Computed properties of Y2Cu2Te (P-6m2)

Y2Cu2Te was built from Y2Ni2Te (P-6m2; itself a constructed crystal) by replacing Ni by Cu.

How was it computed?
r2SCAN: meta-GGA DFT, gave the structure
PBEsol: plane-wave DFT, relaxed for itself

Computing times, on virtual CPUs of a shared AMD EPYC server
Method | k-points | One run
r2SCAN | 11×11×5 | 52 s on 1 CPU
PBEsol | 11×11×5 | 33 s on 1 CPU
r2SCAN+rVV10 | 11×11×5 | 31 s on 1 CPU
HSE06 | 9×9×4 | 65 s on 4 CPUs
One run is the wall time to compute the 5-atom cell from scratch, at fixed geometry with those k-points, plus any analysis of its bands, orbitals and charges, which differs between methods.

The plasma energy is the unscreened one, from the bands' slopes on the Fermi surface, which was sampled on a fine grid of its own, and not on the k-mesh. It is not the plasmon's energy, which is shifted by transitions between bands. Among metals that have been measured, Drude fits to optical data mostly come within 10% of such values for simple and noble metals. They are up to about 40% lower for transition metals and their compounds, and lower still for strongly correlated ones. The mean over directions is a root mean square, and can be far from the value in any one direction: here the values in the basal plane and along c differ by a factor of up to 2.9. The resistivity is only the part that phonons cause in a perfect, ordered crystal, by the Boltzmann equation with harmonic phonons and no thermal expansion. In tests, half of 74 compounds measured 1.1 to 2 times r2SCAN's value, or 1.2 to 2.1 times PBEsol's, in part from their defects. A quarter measured more, carbides often several times as much, and a few about a third less than was computed. The mean over directions is the inverse of the mean conductivity, and is near a polycrystal's value.

Where are the atoms?
The crystal is hexagonal (P-6m2). Its primitive cell in POSCAR format:
Y2Cu2Te
1.0
4.1217 0 0
-2.0609 3.5695 0
0 0 7.8759
Cu Y Te
2 2 1
Direct
0.3333 0.6667 0
0.6667 0.3333 0
0 0 0.2334
0 0 0.7666
0.3333 0.6667 0.5

What does the calculation predict?
Property | r2SCAN | PBEsol
Formation energy (eV/atom) | −0.800 | −0.709
Volume per atom (Å³) | 23.18 | 22.37
Resistivity from phonons at 300 K (mean over directions), in μΩ cm | n/a | 44.0
Drude plasma energy (mean over directions), in eV | 3.28 | 3.27

It has no band gap in r2SCAN. It has none in HSE06 either.

What is known of its stability?
At 0 K, r2SCAN finds an imaginary vibration in a supercell of 160 atoms, which may only come from too few k-points, though PBEsol finds no imaginary vibration in a supercell of 160 atoms.